Relaxed structures from a DFT study of interstitial Cu at the extrinsic stacking fault on (111) in GaAs (F-43m)

They can include metastable forms, forms that only their symmetry keeps from distorting, and reference structures, such as a clean host or a free molecule. Many lattices were held, and may come from another functional. Learned potentials proposed many of the starting structures, and made any amorphous part.

A periodic cell with the fault and a point defect at one site (84 As, 1 Cu and 84 Ga atoms, charge +1), relaxed in r2SCAN:
169
Lattice="12.0318 -6.9465 0 0 13.8931 0 0 0 22.9622" pbc="T T T"
As 12.03 -6.946 2.431
As 6.015 -3.473 2.432
As 10.023 -3.471 2.431
As 4.01 0 2.432
As 8.02 0.001 2.433
As 12.03 0.001 2.432
As 2.004 3.475 2.432
As 6.018 3.476 2.43
As 10.026 3.474 2.433
As 4.01 6.948 2.433
As 8.02 6.947 2.433
As 2.005 10.417 2.431
Ga 8.02 -4.63 3.246
Ga 12.028 -4.629 3.237
Ga 6.016 -1.158 3.244
Ga 10.026 -1.156 3.247
Ga 4.013 2.318 3.237
Ga 8.021 2.316 3.247
Ga 2.004 5.791 3.244
Ga 6.015 5.79 3.247
Ga 10.025 5.789 3.245
Ga -0.001 9.262 3.246
Ga 4.011 9.263 3.247
Ga 2.004 12.733 3.237
As 12.017 -4.623 5.699
As 6.017 -1.16 5.702
As 10.025 -1.157 5.705
As 4.024 2.323 5.699
As 8.021 2.315 5.705
As 12.03 2.314 5.704
As 2.004 5.792 5.702
As 6.015 5.789 5.705
As 10.022 5.786 5.703
As 4.01 9.261 5.705
As 8.019 9.262 5.704
As 2.004 12.719 5.699
Ga 2.005 1.158 6.43
Ga 4.018 -2.319 6.524
Ga 8.022 -2.317 6.525
Ga 6.021 1.152 6.524
Ga 10.026 1.157 6.526
Ga 0.001 4.639 6.524
Ga 4.008 4.639 6.523
Ga 8.018 4.629 6.525
Ga 12.023 4.628 6.524
Ga 2.004 8.106 6.525
Ga 6.015 8.104 6.526
Ga 10.02 8.098 6.524
As 8.021 -2.318 8.998
As 6.026 1.148 8.997
As 2.003 1.155 8.951
As 10.026 1.155 8.999
As 0 4.642 8.998
As 4.008 4.642 8.997
As 8.019 4.628 8.998
As 12.018 4.623 8.997
As 2.004 8.104 8.998
As 6.015 8.102 8.999
As 10.014 8.094 8.997
As 4.022 11.57 8.998
Ga 11.998 -4.615 9.797
Ga 6.019 -1.163 9.823
Ga 10.02 -1.158 9.819
Ga 4.041 2.332 9.797
Ga 8.024 2.316 9.818
Ga 2.004 5.793 9.822
Ga 6.02 5.788 9.819
Ga 10.019 5.783 9.823
Ga -0.001 9.254 9.819
Ga 4.009 9.254 9.819
Ga 8.015 9.263 9.818
Ga 2.003 12.696 9.796
Cu 2.007 1.169 11.447
As 11.992 -4.611 12.294
As 6.026 -1.166 12.274
As 10.025 -1.146 12.273
As 4.049 2.337 12.294
As 8.032 2.309 12.273
As 12.022 2.308 12.273
As 2.005 5.8 12.273
As 6.016 5.801 12.273
As 10.015 5.78 12.274
As 4.02 9.254 12.273
As 8.009 9.255 12.273
As 2.004 12.695 12.292
Ga 9.954 -3.433 13.138
Ga 4.041 -0.019 13.133
Ga 8.018 0.001 13.117
Ga 12.03 -0.003 13.116
Ga 2.004 3.508 13.133
Ga 6.086 3.514 13.138
Ga 10.028 3.471 13.116
Ga 4.011 6.943 13.116
Ga 8.022 6.948 13.116
Ga 11.998 6.928 13.133
Ga 2.005 10.341 13.136
Ga 6.012 10.418 13.115
As 6.014 -3.473 15.578
As 10.022 -3.471 15.591
As 0 0 15.588
As 4.01 0 15.588
As 8.02 0.001 15.58
As 2.005 3.473 15.588
As 6.019 3.476 15.59
As 10.027 3.474 15.579
As -0.001 6.946 15.578
As 4.011 6.946 15.579
As 8.022 6.948 15.58
As 2.005 10.416 15.59
Ga 2.005 -1.158 16.403
Ga 6.02 -1.161 16.404
Ga 10.026 -1.151 16.406
Ga -0.001 2.316 16.403
Ga 4.011 2.316 16.403
Ga 8.026 2.314 16.406
Ga 12.027 2.312 16.405
Ga 2.005 5.794 16.404
Ga 6.017 5.795 16.406
Ga 10.022 5.787 16.405
Ga 4.015 9.259 16.405
Ga 8.015 9.26 16.406
As 8.019 -4.629 18.855
As 12.03 -4.629 18.852
As 2.005 -1.158 18.852
As 6.015 -1.157 18.854
As 10.025 -1.155 18.855
As 4.012 2.318 18.852
As 8.022 2.317 18.855
As 2.004 5.79 18.854
As 6.016 5.791 18.855
As 10.026 5.79 18.854
As -0.001 9.262 18.855
As 4.011 9.262 18.855
Ga 10.025 -5.788 19.67
Ga 4.011 -2.315 19.67
Ga 8.021 -2.314 19.671
Ga 2.005 1.16 19.667
Ga 6.017 1.159 19.67
Ga 10.026 1.16 19.673
Ga -0.001 4.633 19.67
Ga 4.01 4.634 19.67
Ga 8.021 4.633 19.671
Ga 2.005 8.106 19.67
Ga 6.015 8.106 19.673
Ga -0.001 11.578 19.67
As 10.026 -5.786 22.123
As 4.01 -2.314 22.123
As 8.02 -2.313 22.124
As 2.005 1.16 22.121
As 6.015 1.16 22.123
As 10.026 1.16 22.125
As -0.001 4.633 22.123
As 4.01 4.633 22.123
As 8.021 4.634 22.124
As 2.005 8.106 22.123
As 6.015 8.106 22.125
As -0.001 11.579 22.123
Ga 6.015 -3.471 22.938
Ga 10.026 -3.471 22.937
Ga 0 0.002 22.936
Ga 4.01 0.002 22.937
Ga 8.021 0.002 22.939
Ga 2.005 3.475 22.937
Ga 6.016 3.476 22.936
Ga 10.026 3.475 22.939
Ga 0 6.949 22.938
Ga 4.01 6.949 22.939
Ga 8.021 6.949 22.94
Ga 2.005 10.421 22.937

A periodic cell with the fault and a point defect at one site (84 As, 1 Cu and 84 Ga atoms, charge +1), relaxed in r2SCAN:
169
Lattice="12.0318 -6.9465 0 0 13.8931 0 0 0 22.9622" pbc="T T T"
Cu 3.957 2.379 0.757
As 6.019 -3.476 2.44
As 10.028 -3.475 2.441
As 4.013 -0.01 2.444
As 8.032 -0.008 2.443
As 1.998 3.476 2.437
As 6.026 3.474 2.442
As 10.029 3.47 2.44
As 0.003 6.945 2.441
As 8.024 6.945 2.441
As 12.025 6.937 2.443
As 4.014 6.955 2.444
As 2.007 10.417 2.441
Ga 8.024 -4.633 3.267
Ga 12.02 -4.65 3.264
Ga 6.037 -1.166 3.266
Ga 10.037 -1.164 3.268
Ga 4.016 2.31 3.341
Ga 8.038 2.298 3.266
Ga 2.015 5.806 3.265
Ga 6.014 5.804 3.266
Ga 10.02 5.781 3.269
Ga 0.003 9.26 3.266
Ga 4.014 9.27 3.269
Ga 1.99 12.728 3.266
As 8.024 -4.632 5.716
As 6.017 -1.162 5.716
As 10.028 -1.159 5.717
As 0 2.316 5.714
As 8.025 2.316 5.715
As 2.004 5.788 5.715
As 6.021 5.788 5.715
As 10.029 5.788 5.717
As 0.002 9.26 5.716
As 4.013 9.26 5.717
As 2.008 12.731 5.715
As 4.012 2.316 5.761
Ga 8.025 -2.319 6.542
Ga 1.991 1.147 6.548
Ga 6.034 1.148 6.548
Ga 10.031 1.156 6.542
Ga 0 4.631 6.543
Ga 4.013 4.65 6.549
Ga 8.026 4.631 6.543
Ga 2.007 8.105 6.542
Ga 6.019 8.105 6.542
Ga 10.027 8.103 6.542
Ga 0.001 11.574 6.542
Ga 4.013 11.573 6.543
As 10.028 -5.789 9.007
As 4.012 -2.316 9.008
As 8.022 -2.316 9.007
As 2.004 1.156 9.011
As 6.018 1.157 9.012
As 10.027 1.157 9.007
As 0.001 4.631 9.008
As 4.012 4.633 9.012
As 8.022 4.631 9.008
As 2.006 8.104 9.007
As 6.017 8.104 9.007
As 0.001 11.577 9.007
Ga 8.022 -4.632 9.826
Ga 12.03 -4.631 9.828
Ga 6.017 -1.16 9.827
Ga 10.027 -1.158 9.826
Ga 4.011 2.315 9.826
Ga 8.024 2.316 9.827
Ga 2.004 5.789 9.828
Ga 6.018 5.79 9.828
Ga 10.027 5.788 9.826
Ga 0.001 9.261 9.826
Ga 4.011 9.261 9.826
Ga 2.006 12.732 9.827
As 8.021 -4.631 12.277
As 12.031 -4.63 12.278
As 2.005 -1.158 12.278
As 6.016 -1.158 12.278
As 10.027 -1.157 12.277
As 4.01 2.316 12.278
As 8.022 2.317 12.278
As 2.005 5.79 12.278
As 6.016 5.79 12.278
As 10.026 5.789 12.277
As 0 9.263 12.277
As 4.01 9.263 12.277
Ga 6.015 -3.474 13.097
Ga 10.025 -3.473 13.098
Ga -0.001 0 13.095
Ga 4.01 -0.001 13.096
Ga 8.02 0 13.095
Ga 2.004 3.474 13.097
Ga 6.016 3.474 13.095
Ga 10.027 3.474 13.098
Ga -0.001 6.947 13.097
Ga 4.01 6.947 13.097
Ga 8.021 6.948 13.098
Ga 2.004 10.42 13.098
As 12.029 -6.946 15.565
As 6.015 -3.472 15.568
As 10.025 -3.472 15.569
As 4.009 -0.001 15.567
As 8.019 0.001 15.565
As 2.002 3.475 15.568
As 6.016 3.475 15.566
As 10.026 3.474 15.569
As -0.001 6.948 15.568
As 4.01 6.948 15.567
As 8.019 6.948 15.569
As 2.004 10.421 15.569
Ga 8.02 -4.63 16.385
Ga 12.03 -4.632 16.381
Ga 2.002 -1.156 16.382
Ga 6.016 -1.156 16.381
Ga 10.024 -1.155 16.379
Ga 4.01 2.316 16.371
Ga 8.02 2.316 16.381
Ga 2.006 5.791 16.382
Ga 6.014 5.79 16.382
Ga 10.026 5.79 16.381
Ga -0.001 9.263 16.384
Ga 4.01 9.263 16.382
As 8.02 -4.631 18.843
As 12.029 -4.634 18.842
As 6.017 -1.159 18.841
As 10.02 -1.154 18.836
As 4.011 2.314 18.832
As 8.021 2.314 18.841
As 2.006 5.792 18.842
As 6.013 5.791 18.842
As 10.029 5.791 18.839
As 0 9.262 18.843
As 4.01 9.26 18.84
As 2.001 12.736 18.842
Ga 4.009 -2.315 19.64
Ga 12.027 -2.313 19.63
Ga 2.01 1.161 19.643
Ga 6.012 1.159 19.643
Ga 4.01 4.623 19.641
Ga 8.022 4.633 19.636
Ga 8.021 -2.317 19.658
Ga 10.028 1.159 19.658
Ga 12.029 4.63 19.658
Ga 2.005 8.107 19.659
Ga 6.015 8.107 19.659
Ga 10.024 8.104 19.658
As 10.03 -5.788 22.118
As 8.014 -2.314 22.118
As 11.966 -2.277 22.092
As 1.998 1.161 22.118
As 6.024 1.156 22.116
As 10.021 1.163 22.117
As 4.006 4.636 22.117
As 8.065 4.66 22.099
As 2.007 8.101 22.119
As 6.014 8.103 22.119
As 4.007 11.535 22.103
As 0.003 11.579 22.118
Ga 4.015 -0.076 22.921
Ga 1.898 3.534 22.901
Ga 6.098 3.514 22.914
Ga 10.003 -3.482 22.952
Ga 8.035 -0.008 22.957
Ga 12.029 0.026 22.952
Ga 10.041 3.469 22.95
Ga 12.02 6.939 22.958
Ga 4.012 6.96 22.959
Ga 8.022 6.966 22.951
Ga 1.992 10.411 22.951
Ga 6.025 10.413 22.95

A periodic cell with the fault and a point defect at one site (84 As, 1 Cu and 84 Ga atoms, charge +1), relaxed in r2SCAN:
169
Lattice="12.0318 -6.9465 0 0 13.8931 0 0 0 22.9622" pbc="T T T"
Cu 1.98 1.169 1.572
As 10.019 -3.47 2.431
As 4.037 -0.016 2.448
As 8.032 0.004 2.431
As 12.02 0.007 2.43
As 6.026 3.477 2.43
As 10.026 3.46 2.431
As 4.021 6.953 2.43
As 8.008 6.952 2.431
As 2.006 10.408 2.43
As 6.017 10.409 2.43
As 2.007 3.514 2.453
As 11.996 6.922 2.455
Ga 8.023 -4.632 3.268
Ga 12.004 -4.615 3.287
Ga 6.077 -1.193 3.284
Ga 10.029 -1.16 3.269
Ga 4.04 2.334 3.288
Ga 8.02 2.313 3.269
Ga 9.956 5.749 3.288
Ga 6.013 5.786 3.269
Ga 2.004 5.87 3.287
Ga 0 9.264 3.269
Ga 4.013 9.264 3.268
Ga 2.005 12.698 3.288
As 8.019 -4.631 5.717
As 2.005 -1.157 5.73
As 6.015 -1.157 5.726
As 10.024 -1.156 5.717
As 0.001 2.315 5.729
As 4.009 2.314 5.73
As 8.023 2.316 5.718
As 2.005 5.789 5.728
As 6.017 5.79 5.718
As 10.025 5.788 5.729
As -0.001 9.261 5.718
As 4.011 9.261 5.717
Ga 10.021 -5.785 6.547
Ga 8.024 -2.317 6.547
Ga 12.026 -2.312 6.547
Ga 6.021 1.161 6.547
Ga 10.027 1.158 6.546
Ga 4.016 4.634 6.547
Ga 2.005 8.109 6.549
Ga 6.015 8.104 6.546
Ga 0 11.572 6.548
Ga 4.011 11.572 6.548
Ga 2.005 1.158 6.552
Ga 8.016 4.628 6.55
As 10.024 -5.788 9.011
As 4.01 -2.315 9.011
As 8.02 -2.315 9.011
As 12.03 -2.313 9.011
As 2.003 1.159 9.014
As 6.015 1.159 9.011
As 10.025 1.159 9.01
As 4.009 4.633 9.011
As 8.018 4.631 9.013
As 12.029 4.632 9.011
As 2.003 8.106 9.012
As 6.014 8.106 9.01
Ga 8.019 -4.631 9.83
Ga 12.029 -4.629 9.83
Ga 6.015 -1.157 9.83
Ga 10.024 -1.156 9.83
Ga 4.01 2.317 9.829
Ga 8.021 2.315 9.831
Ga 12.029 2.317 9.83
Ga 2.004 5.79 9.83
Ga 6.014 5.791 9.83
Ga 10.023 5.79 9.831
Ga 4.009 9.262 9.83
Ga 2.004 12.735 9.829
As 8.02 -4.629 12.28
As 12.03 -4.629 12.28
As 2.004 -1.156 12.28
As 6.015 -1.156 12.28
As 10.025 -1.155 12.28
As 4.01 2.318 12.279
As 8.021 2.317 12.281
As 12.03 2.317 12.28
As 2.004 5.791 12.28
As 6.015 5.792 12.28
As 10.025 5.791 12.281
As 4.01 9.263 12.28
Ga 12.03 -6.945 13.098
Ga 6.014 -3.472 13.099
Ga 10.024 -3.471 13.098
Ga 4.009 0.001 13.098
Ga 8.02 0.002 13.101
Ga 12.03 0.001 13.099
Ga 2.004 3.475 13.099
Ga 6.015 3.475 13.097
Ga 10.025 3.475 13.102
Ga 4.009 6.948 13.101
Ga 8.02 6.948 13.101
Ga 2.004 10.42 13.099
As 6.016 -3.471 15.569
As 10.023 -3.469 15.568
As 0 0.002 15.568
As 4.012 0.001 15.568
As 8.022 0.002 15.57
As 2.005 3.476 15.569
As 6.019 3.476 15.566
As 10.026 3.475 15.571
As 0 6.948 15.569
As 4.011 6.948 15.57
As 8.021 6.948 15.571
As 2.006 10.418 15.568
Ga 8.02 -4.63 16.385
Ga 12.029 -4.627 16.375
Ga 2.006 -1.159 16.376
Ga 6.017 -1.156 16.384
Ga 10.027 -1.155 16.385
Ga 4.014 2.319 16.375
Ga 8.022 2.317 16.385
Ga 2.006 5.792 16.384
Ga 6.016 5.791 16.385
Ga 10.027 5.791 16.384
Ga 0 9.263 16.385
Ga 4.013 9.264 16.384
As 8.021 -4.631 18.843
As 12.016 -4.622 18.836
As 6.02 -1.16 18.842
As 10.028 -1.156 18.843
As 4.026 2.324 18.836
As 8.022 2.316 18.843
As 2.006 5.793 18.842
As 6.017 5.789 18.843
As 10.024 5.787 18.843
As 0.001 9.262 18.843
As 4.013 9.262 18.842
As 2.005 12.718 18.836
Ga 2.005 1.159 19.557
Ga 4.019 -2.318 19.655
Ga 8.026 -2.316 19.656
Ga 6.023 1.153 19.655
Ga 10.027 1.159 19.657
Ga 0.003 4.64 19.656
Ga 4.01 4.639 19.655
Ga 8.019 4.63 19.657
Ga 12.025 4.629 19.656
Ga 2.007 8.108 19.656
Ga 6.017 8.104 19.657
Ga 10.021 8.099 19.656
As 10.017 -5.782 22.116
As 8.023 -2.316 22.115
As 12.022 -2.312 22.116
As 2.007 1.154 22.057
As 6.028 1.164 22.115
As 10.028 1.156 22.117
As 4.024 4.634 22.116
As 8.024 4.63 22.116
As 2.008 8.102 22.115
As 6.017 8.102 22.117
As 0.003 11.562 22.117
As 4.011 11.562 22.115
Ga 6.024 -3.477 22.934
Ga 10.024 -3.471 22.939
Ga 4.042 -0.019 22.91
Ga 8.028 -0.004 22.935
Ga 2.008 3.505 22.913
Ga 6.023 3.475 22.938
Ga 10.023 3.47 22.936
Ga 8.019 6.942 22.935
Ga 12.002 6.926 22.913
Ga 0.003 6.951 22.934
Ga 4.012 6.95 22.935
Ga 2.008 10.413 22.938

A periodic cell with the fault and a point defect at one site (84 As, 1 Cu and 84 Ga atoms, charge +1), relaxed in r2SCAN:
169
Lattice="12.0318 -6.9465 0 0 13.8931 0 0 0 22.9622" pbc="T T T"
As 12.03 -6.946 2.416
As 6.012 -3.471 2.418
As 10.024 -3.472 2.42
As 4.011 0 2.42
As 8.02 0 2.418
As 2.005 3.475 2.42
As 6.018 3.476 2.418
As 10.025 3.472 2.42
As -0.001 6.943 2.418
As 4.009 6.947 2.418
As 8.019 6.947 2.42
As 2.005 10.419 2.42
Ga 8.017 -4.628 3.224
Ga 2.004 -1.157 3.226
Ga 6.017 -1.156 3.232
Ga 10.024 -1.156 3.232
Ga -0.001 2.316 3.226
Ga 4.013 2.318 3.224
Ga 8.02 2.314 3.232
Ga 2.006 5.791 3.232
Ga 6.013 5.791 3.232
Ga 10.026 5.789 3.227
Ga -0.001 9.259 3.225
Ga 4.01 9.261 3.232
As 8.01 -4.624 5.684
As 2.005 -1.157 5.687
As 6.018 -1.154 5.692
As 10.021 -1.155 5.692
As -0.001 2.317 5.687
As 4.02 2.323 5.684
As 8.021 2.312 5.692
As 2.009 5.791 5.692
As 6.012 5.793 5.692
As 10.025 5.79 5.688
As -0.001 9.251 5.684
As 4.009 9.259 5.692
Ga 10.016 -5.781 6.482
Ga 4.013 -2.316 6.492
Ga 8.02 -2.315 6.515
Ga 2.015 1.165 6.481
Ga 6.015 1.16 6.515
Ga 10.027 1.158 6.515
Ga -0.001 4.635 6.492
Ga 4.011 4.632 6.515
Ga 8.018 4.631 6.492
Ga 2.004 8.105 6.514
Ga 6.015 8.107 6.515
Ga 0 11.567 6.483
As 9.961 -5.75 8.964
As 4.053 -2.34 8.966
As 8.023 -2.31 8.991
As 2.069 1.195 8.963
As 6.018 1.153 8.991
As 10.019 1.158 8.99
As 4.007 4.637 8.99
As 7.978 4.606 8.966
As 0 4.682 8.966
As 2.01 8.105 8.99
As 6.012 8.099 8.991
As 0 11.504 8.964
Cu 0 0.001 9.253
Ga 2.104 -1.215 9.846
Ga 6.025 -1.154 9.829
Ga 10.017 -1.152 9.829
Ga 8.019 2.305 9.829
Ga -0.001 2.431 9.846
Ga 9.927 5.732 9.846
Ga 2.013 5.796 9.829
Ga 6.005 5.793 9.829
Ga 4.011 9.252 9.829
Ga 7.953 -4.593 9.877
Ga 12.03 2.239 9.877
Ga 4.075 2.354 9.877
As 8.021 -4.631 12.306
As 2.016 -1.164 12.285
As 6.02 -1.16 12.277
As 10.026 -1.154 12.277
As 0 2.328 12.286
As 4.011 2.315 12.306
As 8.017 2.313 12.277
As 2.005 5.793 12.277
As 6.012 5.786 12.277
As 10.015 5.782 12.286
As 0 9.261 12.306
As 4.014 9.259 12.276
Ga 6.009 -3.47 13.114
Ga 10.025 -3.461 13.115
Ga 0 0 13.087
Ga 4.022 -0.006 13.115
Ga 8.021 -0.001 13.108
Ga 2.006 3.486 13.115
Ga 6.022 3.476 13.114
Ga 10.015 3.465 13.115
Ga 0 6.939 13.114
Ga 4.01 6.946 13.108
Ga 8.009 6.94 13.115
Ga 2.015 10.412 13.115
As 6.014 -3.473 15.574
As 10.026 -3.472 15.576
As 0 0 15.555
As 4.012 -0.001 15.575
As 8.021 -0.001 15.571
As 2.006 3.475 15.576
As 6.018 3.474 15.575
As 10.025 3.471 15.576
As 0 6.944 15.575
As 4.01 6.946 15.571
As 8.019 6.945 15.576
As 2.006 10.418 15.575
Ga 8.02 -4.631 16.392
Ga 2.004 -1.157 16.387
Ga 6.018 -1.158 16.394
Ga 10.026 -1.157 16.395
Ga 0 2.314 16.388
Ga 4.012 2.316 16.392
Ga 8.02 2.313 16.395
Ga 2.006 5.79 16.395
Ga 6.014 5.789 16.395
Ga 10.028 5.789 16.388
Ga 0 9.26 16.392
Ga 4.012 9.26 16.394
As 8.021 -4.632 18.843
As 2.003 -1.157 18.839
As 6.016 -1.158 18.844
As 10.026 -1.158 18.845
As 0 2.313 18.839
As 4.011 2.315 18.843
As 8.021 2.315 18.844
As 2.005 5.788 18.844
As 6.015 5.788 18.844
As 10.028 5.789 18.839
As 0 9.261 18.843
As 4.01 9.261 18.844
Ga 10.026 -5.789 19.656
Ga 4.009 -2.315 19.655
Ga 8.021 -2.316 19.658
Ga 2.006 1.157 19.656
Ga 6.016 1.157 19.658
Ga 10.027 1.157 19.658
Ga 0 4.629 19.655
Ga 4.011 4.63 19.658
Ga 8.023 4.632 19.655
Ga 2.005 8.104 19.658
Ga 6.016 8.104 19.658
Ga 0 11.577 19.656
As 10.025 -5.789 22.111
As 4.009 -2.315 22.109
As 8.02 -2.316 22.112
As 2.005 1.158 22.111
As 6.015 1.158 22.112
As 10.026 1.157 22.112
As -0.001 4.63 22.11
As 4.01 4.631 22.112
As 8.022 4.632 22.11
As 2.004 8.104 22.112
As 6.015 8.104 22.112
As -0.001 11.577 22.111
Ga 6.014 -3.472 22.923
Ga 10.026 -3.473 22.924
Ga 0 0 22.921
Ga 4.01 0 22.924
Ga 8.021 0 22.923
Ga 2.005 3.474 22.924
Ga 6.017 3.474 22.923
Ga 10.026 3.473 22.925
Ga 0 6.945 22.923
Ga 4.01 6.947 22.923
Ga 8.021 6.947 22.925
Ga 2.005 10.42 22.924

A periodic cell with the fault and a point defect at one site (84 As, 1 Cu and 84 Ga atoms, charge +1), relaxed in r2SCAN:
169
Lattice="12.0318 -6.9465 0 0 13.8931 0 0 0 22.9622" pbc="T T T"
As 12.03 -6.943 2.441
As 6.017 -3.468 2.437
As 10.027 -3.468 2.434
As 4.011 0.004 2.438
As 8.024 0.004 2.441
As 12.03 0.006 2.432
As 2.005 3.479 2.437
As 6.017 3.479 2.437
As 10.027 3.478 2.434
As 4.011 6.955 2.441
As 8.024 6.952 2.433
As 2.005 10.425 2.437
Ga 8.023 -4.625 3.249
Ga -0.001 2.321 3.249
Ga 4.011 2.321 3.248
Ga 8.024 2.321 3.249
Ga 2.003 5.796 3.246
Ga 6.019 5.797 3.246
Ga 0 9.268 3.249
Ga 2.005 -1.154 3.25
Ga 6.017 -1.154 3.251
Ga 10.029 -1.154 3.252
Ga 10.026 5.793 3.252
Ga 4.012 9.27 3.252
As 8.023 -4.625 5.705
As 12.029 -4.626 5.704
As 2.006 -1.156 5.705
As 6.016 -1.156 5.705
As 10.027 -1.154 5.707
As 4.011 2.321 5.705
As 8.025 2.32 5.704
As 2 5.798 5.7
As 6.022 5.798 5.701
As 10.027 5.793 5.707
As 0 9.269 5.705
As 4.011 9.268 5.706
Ga 10.025 -5.785 6.525
Ga 4.012 -2.311 6.527
Ga 8.022 -2.31 6.527
Ga 2.001 1.16 6.513
Ga 6.021 1.16 6.513
Ga 10.03 1.162 6.525
Ga 0 4.635 6.523
Ga 4.011 4.646 6.502
Ga 8.023 4.635 6.523
Ga 2.005 8.113 6.522
Ga 6.018 8.113 6.522
Ga 0 11.583 6.527
As 10.023 -5.785 8.997
As 4.011 -2.316 8.999
As 8.02 -2.308 9
As 12.027 -2.31 8.995
As 1.995 1.155 8.987
As 6.027 1.155 8.987
As 10.031 1.162 8.997
As 8.026 4.636 8.995
As 4.011 4.676 8.975
As 2.003 8.117 8.993
As 6.019 8.117 8.993
As 0.002 11.586 9
Ga 4.011 2.349 9.683
Ga 8.022 -4.623 9.817
Ga 12.026 -4.625 9.804
Ga 2.011 -1.16 9.819
Ga 6.01 -1.16 9.819
Ga 10.023 -1.153 9.817
Ga 8.027 2.321 9.805
Ga 1.992 5.805 9.802
Ga 6.029 5.805 9.803
Ga 10.029 5.794 9.816
Ga 0 9.271 9.817
Ga 4.011 9.262 9.818
As 4.009 2.264 12.164
As 11.994 -4.662 12.265
As 6.015 -1.172 12.275
As 10.03 -1.163 12.272
As 8.057 2.285 12.266
As 1.996 5.809 12.258
As 6.025 5.808 12.259
As 10.022 5.784 12.272
As 0.003 9.262 12.272
As 4.01 9.253 12.274
As 8.018 9.262 12.272
As 2.006 12.721 12.275
Ga 1.919 3.493 13.023
Ga 6.097 3.492 13.023
Ga 10.011 -3.472 13.104
Ga 4.01 -0.025 13.098
Ga 8.02 -0.028 13.102
Ga 12.022 0.007 13.103
Ga 10.04 3.474 13.104
Ga 4.01 6.941 13.102
Ga 8.031 6.954 13.105
Ga 2.008 10.407 13.105
Ga 6.013 10.408 13.103
Ga 0 13.865 13.102
Cu 4.006 3.185 14.353
As 10.025 -3.475 15.571
As 4.011 -0.012 15.588
As 8.023 -0.031 15.568
As 12.03 0.006 15.572
As 1.965 3.501 15.619
As 6.053 3.501 15.618
As 10.028 3.472 15.571
As 12.03 6.915 15.567
As 4.011 6.951 15.571
As 8.024 6.953 15.574
As 2.006 10.413 15.573
As 6.015 10.414 15.571
Ga 11.99 -4.685 16.398
Ga 8.02 -4.628 16.403
Ga 6.019 -1.174 16.408
Ga 10.04 -1.164 16.405
Ga 8.063 2.263 16.397
Ga 2.006 5.829 16.42
Ga 6.016 5.828 16.42
Ga 10.015 5.782 16.405
Ga 0.002 9.264 16.403
Ga 4.012 9.267 16.402
Ga 2.003 12.719 16.408
Ga 4.011 2.243 16.577
As 0 2.32 18.849
As 8.021 2.321 18.848
As 8.022 -4.625 18.854
As 6.016 -1.16 18.857
As 10.026 -1.153 18.854
As 2.001 5.805 18.866
As 6.021 5.805 18.866
As 10.027 5.793 18.854
As -0.001 9.268 18.853
As 4.011 9.267 18.854
As 2.005 12.734 18.857
As 4.011 2.325 18.967
Ga 10.024 -5.784 19.673
Ga 4.011 -2.314 19.678
Ga 8.025 -2.313 19.676
Ga 12.029 -2.309 19.674
Ga 1.98 1.144 19.697
Ga 6.042 1.144 19.696
Ga 10.03 1.162 19.672
Ga 8.024 4.638 19.674
Ga 12.029 4.633 19.675
Ga 4.011 4.676 19.696
Ga 2.005 8.12 19.682
Ga 6.017 8.12 19.682
As 10.028 -5.784 22.125
As 4.011 -2.313 22.129
As 8.022 -2.311 22.127
As 2 1.159 22.142
As 6.022 1.159 22.142
As 10.025 1.163 22.124
As 0 4.635 22.125
As 4.011 4.642 22.142
As 8.022 4.635 22.125
As 2.005 8.112 22.131
As 6.016 8.112 22.132
As -0.001 11.582 22.127
Ga 6.018 -3.467 22.947
Ga 10.027 -3.469 22.943
Ga 4.011 0.001 22.947
Ga 2.003 3.48 22.947
Ga 6.02 3.48 22.947
Ga 10.027 3.477 22.943
Ga -0.001 6.952 22.941
Ga 8.023 6.952 22.941
Ga 2.005 10.426 22.946
Ga 8.028 0.001 22.952
Ga 12.026 6.947 22.952
Ga 4.011 6.959 22.952
